Relaxed structures: P4/mbm YB4(001) on Pm-3n Mo3Ge(100)

1 cell of YB4(001) on 2 of Mo3Ge(100), with [010] along [011]; the film is strained by −1.7% and −1.7% in the plane and +0.6% along its normal. The learned potential PET-MAD placed the film on the substrate, for up to three pairs of terminations. DFT then relaxed up to 6 Å on each side of the interface, with the rest of the substrate held and the rest of the film rigid, and the same atoms of each slab alone.

The interface (48 B, 10 Ge, 30 Mo and 12 Y atoms), relaxed in r2SCAN+rVV10:
100
Lattice="4.9318 4.9318 0 -4.9318 4.9318 0 0 0 35.84" pbc="T T F"
Ge -2.465 2.467 6.595
Ge 2.466 2.467 6.595
Mo -3.687 4.929 6.811
Mo -1.239 4.933 6.807
Mo 1.245 4.929 6.811
Mo 3.692 4.933 6.807
Mo 0.002 2.466 7.6
Mo 0.002 7.397 7.6
Mo -2.465 3.697 9.025
Mo 2.467 3.697 9.025
Mo -2.464 6.171 9.024
Mo 2.467 6.171 9.024
Ge -4.93 4.932 9.084
Ge 0.002 4.932 9.084
Mo 0 2.466 10.158
Mo 0 7.398 10.158
Ge -2.466 2.466 11.441
Ge 2.466 2.466 11.441
Mo -3.699 4.932 11.441
Mo -1.233 4.932 11.441
Mo 1.233 4.932 11.441
Mo 3.699 4.932 11.441
Mo -0.01 2.466 12.716
Mo -0.008 7.397 12.672
Mo -2.49 3.659 13.892
Mo 2.457 3.672 13.881
Ge -0.039 4.922 13.873
Ge 4.892 4.941 13.873
Mo -2.475 6.192 13.881
Mo 2.441 6.205 13.892
Mo 0.014 7.398 15.179
Mo -0.062 2.466 15.254
Mo -3.684 4.906 16.152
Mo 1.248 4.957 16.152
Mo -1.264 4.89 16.275
Mo 3.667 4.973 16.275
Ge -2.447 7.397 16.335
Ge 2.43 7.397 16.585
Mo -0.09 7.397 17.782
Mo 0.436 2.466 18.009
B -4.84 4.912 18.102
B 0.093 4.952 18.102
B 3.854 4.202 19.27
B -1.077 5.661 19.27
B -0.72 1.029 19.379
B -0.721 3.902 19.378
B 1.039 4.26 19.414
B -3.892 5.604 19.414
B 0.707 5.987 19.403
B 1.633 7.397 19.425
B 0.707 8.808 19.403
B -1.588 2.466 19.469
B 2.41 3.31 19.495
B -2.521 6.553 19.495
B 4.856 4.894 20.561
B -0.076 4.969 20.56
Y -2.51 4.286 21.34
Y 2.422 5.577 21.34
Y 0.594 2.466 21.378
Y -0.71 7.397 21.358
B -0.072 4.944 22.199
B 4.86 4.918 22.2
B -0.747 1.052 23.392
B -1.673 2.465 23.41
B 2.404 3.317 23.376
B -0.747 3.879 23.392
B 3.814 4.245 23.4
B 0.999 4.255 23.387
B -3.932 5.608 23.387
B -1.118 5.618 23.4
B 0.627 5.989 23.395
B -2.527 6.546 23.375
B 1.559 7.397 23.403
B 0.627 8.806 23.395
B -0.056 4.932 24.591
B 4.876 4.933 24.592
Y 0.612 2.466 25.42
Y -2.521 4.257 25.422
Y 2.409 5.599 25.421
Y -0.727 7.397 25.422
B -0.057 4.931 26.202
B 4.876 4.931 26.202
B -0.727 1.051 27.418
B -1.652 2.464 27.404
B 2.409 3.335 27.405
B -0.727 3.877 27.417
B 0.997 4.261 27.416
B 3.821 4.261 27.417
B -3.936 5.599 27.419
B -1.111 5.6 27.418
B 0.612 5.983 27.419
B -2.524 6.526 27.406
B 1.538 7.395 27.406
B 0.612 8.809 27.417
B -0.058 4.93 28.726
B 4.875 4.931 28.727
Y 0.585 2.468 29.241
Y -2.522 4.283 29.24
Y 2.409 5.578 29.238
Y -0.709 7.401 29.237

The slab of Pm-3n Mo3Ge(100) alone (10 Ge and 30 Mo atoms), relaxed in r2SCAN+rVV10:
40
Lattice="4.9318 4.9318 0 -4.9318 4.9318 0 0 0 24" pbc="T T F"
Ge -2.465 2.467 6.591
Ge 2.466 2.467 6.591
Mo -3.687 4.929 6.806
Mo -1.239 4.933 6.803
Mo 1.245 4.929 6.806
Mo 3.692 4.933 6.803
Mo 0.002 2.466 7.596
Mo 0.002 7.397 7.596
Mo -2.465 3.697 9.021
Mo 2.467 3.697 9.021
Mo -2.464 6.171 9.02
Mo 2.467 6.171 9.02
Ge -4.93 4.932 9.08
Ge 0.002 4.932 9.08
Mo 0 2.466 10.154
Mo 0 7.398 10.154
Ge -2.466 2.466 11.438
Ge 2.466 2.466 11.438
Mo -3.699 4.932 11.438
Mo -1.233 4.932 11.438
Mo 1.233 4.932 11.438
Mo 3.699 4.932 11.438
Mo -0.001 2.47 12.63
Mo -0.001 7.394 12.63
Mo -2.464 3.665 13.923
Mo 2.455 3.662 13.936
Ge -0.028 4.932 13.863
Ge 4.904 4.931 13.855
Mo -2.464 6.199 13.922
Mo 2.456 6.201 13.936
Mo -0.012 2.471 15.151
Mo -0.012 7.392 15.152
Mo -3.681 4.932 16.182
Mo 1.238 4.931 16.178
Mo -1.218 4.931 16.338
Mo 3.75 4.933 16.374
Ge 2.453 2.466 16.568
Ge 2.452 7.397 16.57
Mo -0.026 2.161 17.466
Mo -0.026 7.704 17.467

The strained slab of P4/mbm YB4(001) alone (48 B and 12 Y atoms), relaxed in r2SCAN+rVV10:
60
Lattice="4.9318 4.9318 0 -4.9318 4.9318 0 0 0 24" pbc="T T F"
B -0.003 0.003 6.611
B -0.003 4.936 6.611
B -0.743 1.103 7.562
B -0.743 3.836 7.561
B 1.096 4.195 7.561
B 3.829 4.195 7.561
B -3.835 5.676 7.561
B -1.103 5.675 7.562
B 0.737 6.035 7.561
B 0.738 8.767 7.561
B -1.635 2.469 7.794
B 2.463 3.303 7.792
B -2.469 6.567 7.794
B 1.63 7.401 7.792
B -0.003 0.003 8.678
B -0.002 4.936 8.677
Y 0.656 2.47 9.563
Y -2.469 4.276 9.563
Y 2.463 5.595 9.563
Y -0.662 7.401 9.564
B -0.002 0.004 10.353
B -0.003 4.936 10.352
B -0.686 1.062 11.556
B -1.616 2.47 11.588
B 2.463 3.322 11.588
B -0.686 3.878 11.557
B 1.055 4.253 11.557
B 3.872 4.253 11.557
B -3.876 5.619 11.556
B -1.061 5.619 11.557
B 0.68 5.994 11.557
B -2.468 6.55 11.588
B 1.611 7.402 11.588
B 0.68 8.81 11.558
B -0.002 0.006 12.754
B -0.003 4.937 12.753
Y 0.666 2.471 13.582
Y -2.467 4.261 13.584
Y 2.463 5.604 13.582
Y -0.673 7.402 13.584
B -0.002 0.004 14.364
B -0.003 4.936 14.364
B -0.673 1.056 15.58
B -1.598 2.469 15.566
B 2.463 3.34 15.567
B -0.673 3.882 15.578
B 1.051 4.266 15.578
B 3.875 4.266 15.579
B -3.882 5.604 15.581
B -1.057 5.605 15.58
B 0.666 5.988 15.581
B -2.47 6.531 15.568
B 1.592 7.4 15.568
B 0.666 8.814 15.578
B -0.003 0.004 16.889
B -0.004 4.935 16.888
Y 0.639 2.473 17.402
Y -2.468 4.288 17.402
Y 2.463 5.583 17.4
Y -0.656 7.406 17.399

The interface (48 B, 10 Ge, 30 Mo and 12 Y atoms), relaxed in r2SCAN+rVV10:
100
Lattice="4.9318 4.9318 0 -4.9318 4.9318 0 0 0 38.4" pbc="T T F"
Ge -2.465 2.467 7.539
Ge 2.466 2.467 7.539
Mo -3.687 4.929 7.755
Mo -1.239 4.933 7.751
Mo 1.245 4.929 7.755
Mo 3.692 4.933 7.751
Mo 0.002 2.466 8.544
Mo 0.002 7.397 8.544
Mo -2.465 3.697 9.969
Mo 2.467 3.697 9.969
Ge -4.93 4.932 10.028
Ge 0.002 4.932 10.028
Mo -2.464 6.171 9.968
Mo 2.467 6.171 9.968
Mo 0 2.466 11.102
Mo 0 7.398 11.102
Ge -2.466 2.466 12.386
Ge 2.466 2.466 12.386
Mo -3.699 4.932 12.386
Mo -1.233 4.932 12.386
Mo 1.233 4.932 12.386
Mo 3.699 4.932 12.386
Mo 0.011 2.466 13.666
Mo -0.002 7.398 13.7
Mo -2.464 3.671 14.771
Mo 2.507 3.681 14.815
Ge -4.832 4.925 14.8
Ge 0.1 4.939 14.8
Mo -2.424 6.182 14.815
Mo 2.468 6.192 14.771
Mo -0.044 2.466 16.202
Mo -0.054 7.398 16.31
Mo -1.36 4.821 16.901
Mo 3.571 5.043 16.9
Ge 2.362 2.466 17.331
Ge 2.43 7.398 17.264
Mo -3.774 4.897 17.429
Mo 1.157 4.967 17.429
Y 3.654 4.194 19.44
Y -1.278 5.67 19.44
Mo 0.755 2.465 19.625
B -3.758 4.942 19.728
B 1.174 4.921 19.729
Mo 1.753 7.397 19.765
B 0.137 0.696 21.09
B -1.3 1.614 21.141
B -1.3 3.317 21.142
B 1.842 3.861 21.143
B 0.137 4.235 21.09
B -2.697 4.273 21.126
B 2.235 5.591 21.127
B -3.09 6.002 21.143
B 0.53 5.989 21.155
B -2.154 7.397 21.193
B -0.393 7.398 21.203
B 0.53 8.806 21.154
B -3.765 4.949 22.331
B 1.167 4.914 22.332
Y 0.506 2.466 23.127
Y 3.644 4.27 23.122
Y -1.289 5.593 23.121
Y 1.848 7.398 23.14
B -3.756 4.934 23.96
B 1.175 4.928 23.961
B 0.111 0.67 25.146
B -1.295 1.61 25.148
B 1.869 3.878 25.148
B 0.124 4.241 25.149
B -2.685 4.262 25.146
B 2.23 5.621 25.148
B -3.084 5.998 25.147
B 0.487 5.986 25.147
B -2.144 7.404 25.148
B -0.433 7.39 25.146
B 0.505 8.796 25.147
B -1.282 3.322 25.151
B -3.754 4.931 26.347
B 1.178 4.932 26.349
Y 0.538 2.465 27.209
Y 3.644 4.272 27.192
Y -1.29 5.588 27.188
Y 1.816 7.398 27.212
B -3.753 4.93 27.973
B 1.177 4.93 27.973
B -1.289 1.617 29.134
B -1.288 3.307 29.137
B -2.144 7.395 29.07
B -0.434 7.395 29.065
B 0.112 0.662 29.182
B 1.892 3.892 29.183
B -2.689 4.263 29.183
B 0.112 4.264 29.184
B 2.241 5.594 29.182
B -3.04 5.967 29.185
B 0.461 5.967 29.182
B 0.46 8.823 29.182
B -3.757 4.928 30.436
B 1.176 4.931 30.437
Y 0.627 2.465 30.91
Y 1.721 7.396 30.911

The strained slab of P4/mbm YB4(001) alone (48 B and 12 Y atoms), relaxed in r2SCAN+rVV10:
60
Lattice="4.9318 4.9318 0 -4.9318 4.9318 0 0 0 25.6" pbc="T T F"
Y 3.654 4.419 7.04
Y -1.278 5.446 7.04
B -3.744 4.933 7.506
B 1.188 4.933 7.506
B 0.151 0.717 8.771
B 1.85 3.87 8.77
B -2.706 4.217 8.771
B 0.151 4.217 8.772
B 2.225 5.649 8.772
B -3.082 5.995 8.769
B 0.526 5.995 8.77
B -2.119 7.399 8.799
B -0.437 7.399 8.798
B 0.526 8.802 8.769
B -1.278 1.593 8.874
B -1.278 3.341 8.874
B -3.744 4.933 9.966
B 1.188 4.933 9.967
Y 0.498 2.466 10.825
Y 3.655 4.271 10.782
Y -1.278 5.595 10.782
Y 1.878 7.399 10.825
B -3.743 4.932 11.606
B 1.188 4.933 11.608
B 0.122 0.671 12.799
B -1.284 1.611 12.8
B -1.271 3.324 12.803
B 1.88 3.88 12.8
B 0.135 4.242 12.802
B -2.674 4.264 12.799
B 2.241 5.623 12.8
B -3.073 6 12.799
B 0.498 5.987 12.8
B -2.134 7.405 12.801
B -0.422 7.391 12.798
B 0.516 8.797 12.8
B -3.743 4.932 14
B 1.189 4.934 14.001
Y 3.655 4.274 14.844
Y -1.279 5.589 14.84
Y 0.549 2.466 14.862
Y 1.827 7.399 14.864
B -3.742 4.932 15.626
B 1.188 4.931 15.626
B -2.133 7.396 16.723
B -0.423 7.396 16.717
B 0.123 0.664 16.834
B -1.278 1.618 16.786
B -1.277 3.308 16.789
B 1.903 3.893 16.836
B -2.678 4.265 16.835
B 0.123 4.266 16.836
B 2.252 5.596 16.835
B -3.029 5.968 16.837
B 0.472 5.968 16.834
B 0.471 8.825 16.834
B -3.746 4.93 18.089
B 1.187 4.932 18.089
Y 0.638 2.466 18.562
Y 1.732 7.397 18.564

The interface (48 B, 10 Ge, 30 Mo and 12 Y atoms), relaxed in r2SCAN+rVV10:
100
Lattice="4.9318 4.9318 0 -4.9318 4.9318 0 0 0 38.4" pbc="T T F"
Ge -2.465 2.467 7.433
Ge 2.466 2.467 7.433
Mo -3.687 4.929 7.648
Mo -1.239 4.933 7.645
Mo 1.245 4.929 7.648
Mo 3.692 4.933 7.645
Mo 0.002 2.466 8.438
Mo 0.002 7.397 8.438
Mo -2.465 3.697 9.863
Mo 2.467 3.697 9.863
Ge -4.93 4.932 9.922
Ge 0.002 4.932 9.922
Mo -2.464 6.171 9.862
Mo 2.467 6.171 9.862
Mo 0 2.466 10.996
Mo 0 7.398 10.996
Ge -2.466 2.466 12.28
Ge 2.466 2.466 12.28
Mo -3.699 4.932 12.28
Mo -1.233 4.932 12.28
Mo 1.233 4.932 12.28
Mo 3.699 4.932 12.28
Mo 0 2.466 13.48
Mo 0 7.398 13.481
Mo -2.466 3.665 14.72
Ge 0.019 4.931 14.738
Ge 4.912 4.932 14.737
Mo -2.466 6.198 14.72
Mo 2.466 3.672 14.773
Mo 2.466 6.192 14.773
Mo -0.001 2.466 15.924
Mo -0.001 7.398 15.925
Mo -3.657 4.931 17.074
Mo -1.279 4.932 17.079
Ge -2.467 2.483 17.319
Mo 1.253 4.931 17.271
Mo 3.677 4.933 17.276
Ge -2.468 7.38 17.318
Mo -0.002 2.467 18.349
Mo -0.003 7.397 18.349
Y 2.465 3.176 20.159
Y -4.282 4.932 20.185
Y -0.651 4.932 20.186
Y 2.465 6.686 20.159
B -0.001 2.465 20.627
B -0.001 7.398 20.628
B -0.667 1.413 21.978
B 1.053 1.795 21.977
B -1.055 3.136 21.977
B 0.664 3.517 21.978
B -2.467 4.063 22.026
B 1.593 4.931 22.02
B 3.336 4.931 22.021
B -2.467 5.8 22.026
B 0.664 6.346 21.979
B -1.055 6.727 21.978
B 1.053 8.068 21.978
B -0.667 8.45 21.979
B -0.001 2.465 23.18
B -0.001 7.397 23.181
Y 2.465 3.137 23.966
Y -4.263 4.932 23.961
Y -0.671 4.931 23.961
Y 2.465 6.726 23.965
B -0.001 2.465 24.806
B -0.002 7.397 24.808
B -0.673 1.398 25.999
B 1.068 1.796 25.998
B -1.068 3.136 25.998
B 0.669 3.533 25.998
B -2.473 4.076 25.999
B 1.609 4.938 26
B 3.321 4.924 25.997
B -2.46 5.788 26.002
B 0.69 6.344 25.999
B -1.055 6.707 26
B 1.052 8.087 25.999
B -0.692 8.452 25.999
B 0 2.466 27.207
B 0 7.399 27.209
Y 2.465 3.087 28.007
Y -4.313 4.931 28.011
Y -0.626 4.931 28.008
Y 2.465 6.768 28.013
B -0.001 2.466 28.869
B -0.002 7.396 28.869
B -2.471 4.096 29.783
B 1.631 4.928 29.79
B 3.297 4.928 29.782
B -2.469 5.762 29.788
B -0.736 1.368 29.994
B 1.09 1.729 30.003
B -1.102 3.191 29.996
B 0.731 3.558 30.009
B 0.726 6.296 29.999
B -1.098 6.66 29.995
B 1.092 8.127 30.007
B -0.738 8.488 30.003
B -0.009 2.462 30.957
B -0.006 7.393 30.958

The strained slab of P4/mbm YB4(001) alone (48 B and 12 Y atoms), relaxed in r2SCAN+rVV10:
60
Lattice="4.9318 4.9318 0 -4.9318 4.9318 0 0 0 24" pbc="T T F"
Y 2.464 3.107 6.612
Y -4.293 4.933 6.611
Y -0.643 4.933 6.612
Y 2.465 6.757 6.612
B -0.002 2.466 7.125
B -0.002 7.398 7.126
B -0.67 1.407 8.42
B 1.058 1.797 8.42
B -1.06 3.135 8.42
B 0.667 3.525 8.42
B -2.467 4.064 8.418
B 1.596 4.932 8.418
B 3.332 4.932 8.418
B -2.467 5.8 8.419
B 0.667 6.339 8.421
B -1.06 6.729 8.421
B 1.057 8.066 8.42
B -0.67 8.457 8.421
B -0.001 2.466 9.623
B -0.002 7.398 9.624
Y 2.464 3.137 10.408
Y -4.263 4.932 10.409
Y -0.671 4.931 10.409
Y 2.465 6.728 10.409
B -0.001 2.465 11.257
B -0.002 7.397 11.258
B -0.673 1.399 12.442
B 1.069 1.797 12.441
B -1.067 3.137 12.441
B 0.669 3.533 12.442
B -2.473 4.077 12.442
B 1.609 4.939 12.443
B 3.321 4.925 12.441
B -2.46 5.789 12.445
B 0.69 6.345 12.443
B -1.054 6.708 12.444
B 1.052 8.088 12.443
B -0.691 8.453 12.442
B 0 2.467 13.651
B 0 7.399 13.653
Y 2.465 3.087 14.451
Y -4.312 4.932 14.455
Y -0.626 4.931 14.452
Y 2.465 6.769 14.456
B 0 2.467 15.313
B -0.001 7.397 15.313
B -2.471 4.097 16.227
B 1.631 4.929 16.233
B 3.297 4.929 16.226
B -2.469 5.763 16.231
B -0.736 1.369 16.438
B 1.09 1.729 16.446
B -1.102 3.192 16.44
B 0.726 6.297 16.443
B -1.098 6.661 16.439
B -0.738 8.489 16.446
B 0.732 3.559 16.453
B 1.092 8.128 16.451
B -0.009 2.462 17.401
B -0.006 7.394 17.401
